Relaxed structures: P-3m1 MgBr2(0001) on F-43m GaAs(110)

11 cells of MgBr2(0001) on 6 of GaAs(110), with [5-4-10] along [1-1-1]; the film is strained by +1.8% and −4.5% in the plane and +1.3% along its normal. The learned potential PET-MAD placed the film on the substrate, for up to three pairs of terminations. DFT then relaxed up to 6 Å on each side of the interface, with the rest of the substrate held and the rest of the film rigid, and the same atoms of each slab alone.

The interface (72 As, 66 Br, 72 Ga and 33 Mg atoms), relaxed in r2SCAN+rVV10:
243
Lattice="7.9899 5.6497 0 -7.9899 11.2994 0 0 0 56" pbc="T T F"
As -0.008 1.229 7.233
As -4.003 6.878 7.233
As -0.008 6.878 7.233
As 3.987 6.878 7.233
As -4.003 12.528 7.233
As -0.008 12.528 7.233
Ga 1.99 2.421 7.902
Ga -2.005 8.071 7.902
Ga 1.99 8.071 7.902
Ga 5.985 8.071 7.902
Ga -2.005 13.72 7.902
Ga 1.99 13.72 7.902
Ga -0.001 0.015 9.386
Ga -3.996 5.665 9.386
Ga -0.001 5.665 9.386
Ga 3.994 5.665 9.386
Ga -3.996 11.314 9.386
Ga -0.001 11.314 9.386
As -2 4.246 9.486
As 1.995 4.246 9.486
As 5.99 4.246 9.486
As -5.995 9.896 9.486
As -2 9.896 9.486
As 1.995 9.896 9.486
As -0.001 1.387 11.452
Ga 1.997 2.811 11.484
As -3.996 7.037 11.452
As -0.001 7.037 11.452
As 3.994 7.037 11.452
Ga -1.998 8.46 11.484
Ga 1.997 8.46 11.484
Ga 5.992 8.46 11.484
As -3.996 12.687 11.452
As -0.001 12.687 11.452
Ga -1.998 14.11 11.484
Ga 1.997 14.11 11.484
Ga 0 0 13.466
As -1.998 4.237 13.466
As 1.998 4.237 13.466
As 5.992 4.237 13.466
Ga -3.995 5.65 13.466
Ga 0 5.65 13.466
Ga 3.995 5.65 13.466
As -5.992 9.887 13.466
As -1.997 9.887 13.466
As 1.997 9.887 13.466
Ga -3.995 11.299 13.466
Ga 0 11.299 13.466
As 0 1.412 15.463
Ga -1.997 2.825 15.463
Ga 1.998 2.825 15.463
As -3.995 7.062 15.463
As 0 7.062 15.463
As 3.995 7.062 15.463
Ga -5.992 8.475 15.463
Ga -1.998 8.475 15.463
Ga 1.998 8.475 15.463
As -3.995 12.712 15.463
As 0 12.712 15.463
Ga -1.998 14.124 15.463
Ga 0 0 17.46
As -1.998 4.237 17.46
As 1.998 4.237 17.46
As 5.992 4.237 17.46
Ga -3.995 5.65 17.46
Ga 0 5.65 17.46
Ga 3.995 5.65 17.46
As -5.992 9.887 17.46
As -1.997 9.887 17.46
As 1.997 9.887 17.46
Ga -3.995 11.299 17.46
Ga 0 11.299 17.46
As 0 1.412 19.458
Ga -1.997 2.825 19.458
Ga 1.998 2.825 19.458
As -3.995 7.062 19.458
As 0 7.062 19.458
As 3.995 7.062 19.458
Ga -5.992 8.475 19.458
Ga -1.998 8.475 19.458
Ga 1.998 8.475 19.458
As -3.995 12.712 19.458
As 0 12.712 19.458
Ga -1.998 14.124 19.458
Ga 0 0 21.455
As -1.998 4.237 21.455
As 1.998 4.237 21.455
As 5.992 4.237 21.455
Ga -3.995 5.65 21.455
Ga 0 5.65 21.455
Ga 3.995 5.65 21.455
As -5.992 9.887 21.455
As -1.997 9.887 21.455
As 1.997 9.887 21.455
Ga -3.995 11.299 21.455
Ga 0 11.299 21.455
As 0 1.412 23.453
Ga -1.997 2.825 23.453
Ga 1.998 2.825 23.453
As -3.995 7.062 23.453
As 0 7.062 23.453
As 3.995 7.062 23.453
Ga -5.992 8.475 23.453
Ga -1.998 8.475 23.453
Ga 1.998 8.475 23.453
As -3.995 12.712 23.453
As 0 12.712 23.453
Ga -1.998 14.124 23.453
Ga -0.002 5.639 25.432
Ga 3.996 5.641 25.433
Ga -3.996 11.287 25.433
Ga 0 11.287 25.433
Ga 3.995 11.288 25.433
Ga 0.001 16.94 25.434
As -1.998 4.218 25.468
As 1.998 4.221 25.464
As -5.994 9.865 25.471
As -1.999 9.866 25.469
As 1.996 9.867 25.466
As -1.997 15.519 25.463
As 0.002 1.431 27.435
As -3.997 7.069 27.438
As -0.006 7.078 27.431
As 3.996 7.082 27.431
As -3.995 12.728 27.433
As 0.001 12.72 27.436
Ga -1.997 2.852 27.528
Ga 2 2.852 27.518
Ga -5.99 8.493 27.529
Ga -2.004 8.497 27.528
Ga 1.991 8.497 27.521
Ga -1.992 14.143 27.512
Ga 0 5.255 29.013
Ga 4.008 5.253 29.004
Ga -4.001 10.903 29.013
Ga -0.01 10.896 29.02
Ga 3.986 10.893 29.021
Ga 0.009 16.548 29.006
As -1.998 4.06 29.682
As 2.007 4.068 29.663
As -5.991 9.702 29.681
As -2.011 9.706 29.68
As 1.984 9.694 29.676
As -1.986 15.35 29.659
Br -4.203 8.278 33.036
Br -3.513 11.896 33.041
Br 0.135 12.908 33.021
Br -1.287 5.717 33.1
Br 2.333 6.737 33.1
Br 5.953 7.762 33.128
Br -0.548 9.305 33.076
Br 3.085 10.342 33.102
Br -7.161 10.883 33.094
Br 1.572 3.149 33.169
Br 5.18 4.2 33.154
Mg -2.742 9.836 34.545
Mg 1.609 14.456 34.542
Mg -3.465 6.254 34.606
Mg 0.168 7.272 34.618
Mg 3.792 8.291 34.631
Mg 0.891 10.871 34.578
Mg -5.672 12.402 34.638
Mg -2.033 13.429 34.581
Mg -0.581 3.667 34.658
Mg 3.042 4.7 34.677
Mg 6.673 5.73 34.664
Br -2.74 4.209 36.15
Br -2.012 7.81 36.113
Br 1.625 8.832 36.13
Br -4.908 10.337 36.086
Br -1.288 11.384 36.083
Br 2.339 12.429 36.096
Br -0.543 14.953 36.11
Br 0.159 1.615 36.183
Br 0.88 5.237 36.171
Br 4.511 6.258 36.183
Br -4.182 13.927 36.157
Br 1.697 3.213 39.416
Br 5.329 4.24 39.416
Br -1.208 5.781 39.416
Br 2.424 6.808 39.416
Br 6.055 7.836 39.416
Br -4.114 8.349 39.416
Br -0.482 9.376 39.416
Br 3.15 10.404 39.416
Br -7.019 10.917 39.416
Br -3.387 11.944 39.416
Br 0.244 12.972 39.416
Mg -0.473 3.732 40.933
Mg 3.159 4.759 40.933
Mg 6.79 5.787 40.933
Mg -3.379 6.3 40.933
Mg 0.253 7.327 40.933
Mg 3.885 8.355 40.933
Mg -2.652 9.896 40.933
Mg 0.98 10.923 40.933
Mg -5.558 12.463 40.933
Mg -1.926 13.491 40.933
Mg 1.706 14.518 40.933
Br 0.262 1.685 42.449
Br -2.644 4.253 42.449
Br 0.988 5.28 42.449
Br 4.62 6.307 42.449
Br -1.917 7.848 42.449
Br 1.714 8.875 42.449
Br -4.823 10.416 42.449
Br -1.191 11.443 42.449
Br 2.441 12.47 42.449
Br -4.096 14.011 42.449
Br -0.465 15.038 42.449
Br 1.751 3.246 45.755
Br 5.383 4.273 45.755
Br -1.154 5.814 45.755
Br 2.478 6.841 45.755
Br 6.109 7.869 45.755
Br -4.06 8.382 45.755
Br -0.428 9.409 45.755
Br 3.204 10.437 45.755
Br -6.965 10.95 45.755
Br -3.333 11.977 45.755
Br 0.298 13.005 45.755
Mg -0.413 3.765 47.272
Mg 3.219 4.792 47.272
Mg 6.851 5.819 47.272
Mg -3.318 6.333 47.272
Mg 0.313 7.36 47.272
Mg 3.945 8.387 47.272
Mg -6.224 8.901 47.272
Mg -2.592 9.928 47.272
Mg 1.04 10.955 47.272
Mg -5.497 12.496 47.272
Mg -1.866 13.523 47.272
Br 0.324 1.72 48.796
Br -2.581 4.288 48.796
Br 1.051 5.315 48.796
Br 4.683 6.342 48.796
Br -1.855 7.883 48.796
Br 1.777 8.91 48.796
Br -4.76 10.451 48.796
Br -1.128 11.478 48.796
Br 2.503 12.505 48.796
Br -4.034 14.046 48.796
Br -0.402 15.073 48.796

The strained slab of P-3m1 MgBr2(0001) alone (66 Br and 33 Mg atoms), relaxed in r2SCAN+rVV10:
99
Lattice="7.9899 5.6497 0 -7.9899 11.2994 0 0 0 28.8" pbc="T T F"
Br 1.572 3.139 6.56
Br 5.204 4.167 6.56
Br -1.333 5.707 6.559
Br 2.298 6.734 6.559
Br 5.93 7.761 6.559
Br -4.239 8.275 6.559
Br -0.606 9.302 6.562
Br 3.026 10.329 6.559
Br -7.144 10.843 6.56
Br -3.513 11.87 6.56
Br 0.12 12.898 6.561
Mg -0.596 3.664 8.083
Mg 3.036 4.691 8.084
Mg 6.669 5.718 8.083
Mg -3.501 6.232 8.083
Mg 0.132 7.257 8.083
Mg 3.763 8.286 8.083
Mg -2.774 9.826 8.083
Mg 0.859 10.854 8.084
Mg -5.68 12.395 8.083
Mg -2.048 13.423 8.083
Mg 1.585 14.45 8.084
Br 0.149 1.615 9.6
Br -2.757 4.183 9.599
Br 0.875 5.209 9.601
Br 4.507 6.238 9.599
Br -2.03 7.778 9.599
Br 1.601 8.804 9.599
Br -4.935 10.347 9.599
Br -1.303 11.373 9.598
Br 2.328 12.402 9.599
Br -4.21 13.941 9.599
Br -0.577 14.969 9.599
Br 1.716 3.243 12.86
Br 5.347 4.271 12.86
Br -1.19 5.811 12.86
Br 2.442 6.839 12.86
Br 6.074 7.866 12.86
Br -4.095 8.38 12.86
Br -0.463 9.407 12.86
Br 3.168 10.434 12.86
Br -7.001 10.948 12.86
Br -3.369 11.975 12.86
Br 0.263 13.002 12.86
Mg -0.455 3.762 14.378
Mg 3.177 4.79 14.378
Mg 6.809 5.817 14.378
Mg -3.36 6.331 14.378
Mg 0.272 7.358 14.378
Mg 3.903 8.385 14.378
Mg -6.266 8.899 14.378
Mg -2.634 9.926 14.378
Mg 0.998 10.953 14.378
Mg -5.539 12.494 14.378
Mg -1.907 13.521 14.378
Br 0.28 1.715 15.894
Br -2.625 4.283 15.894
Br 1.007 5.31 15.894
Br 4.638 6.337 15.894
Br -1.899 7.878 15.894
Br 1.733 8.906 15.894
Br -4.804 10.446 15.894
Br -1.172 11.474 15.894
Br 2.459 12.501 15.894
Br -4.078 14.042 15.894
Br -0.446 15.069 15.894
Br 1.77 3.276 19.2
Br 5.401 4.304 19.2
Br -1.136 5.845 19.2
Br 2.496 6.872 19.2
Br 6.128 7.899 19.2
Br -4.041 8.413 19.2
Br -0.409 9.44 19.2
Br 3.222 10.467 19.2
Br -6.947 10.981 19.2
Br -3.315 12.008 19.2
Br 0.317 13.035 19.2
Mg -0.395 3.795 20.717
Mg 3.237 4.822 20.717
Mg 6.869 5.85 20.717
Mg -3.3 6.363 20.717
Mg 0.332 7.39 20.717
Mg 3.964 8.418 20.717
Mg -6.205 8.931 20.717
Mg -2.574 9.958 20.717
Mg 1.058 10.986 20.717
Mg -5.479 12.527 20.717
Mg -1.847 13.554 20.717
Br 0.343 1.75 22.241
Br -2.563 4.318 22.241
Br 1.069 5.345 22.241
Br 4.701 6.373 22.241
Br -1.836 7.913 22.241
Br 1.795 8.941 22.241
Br -4.742 10.481 22.241
Br -1.11 11.509 22.241
Br 2.522 12.536 22.241
Br -4.015 14.077 22.241
Br -0.383 15.104 22.241
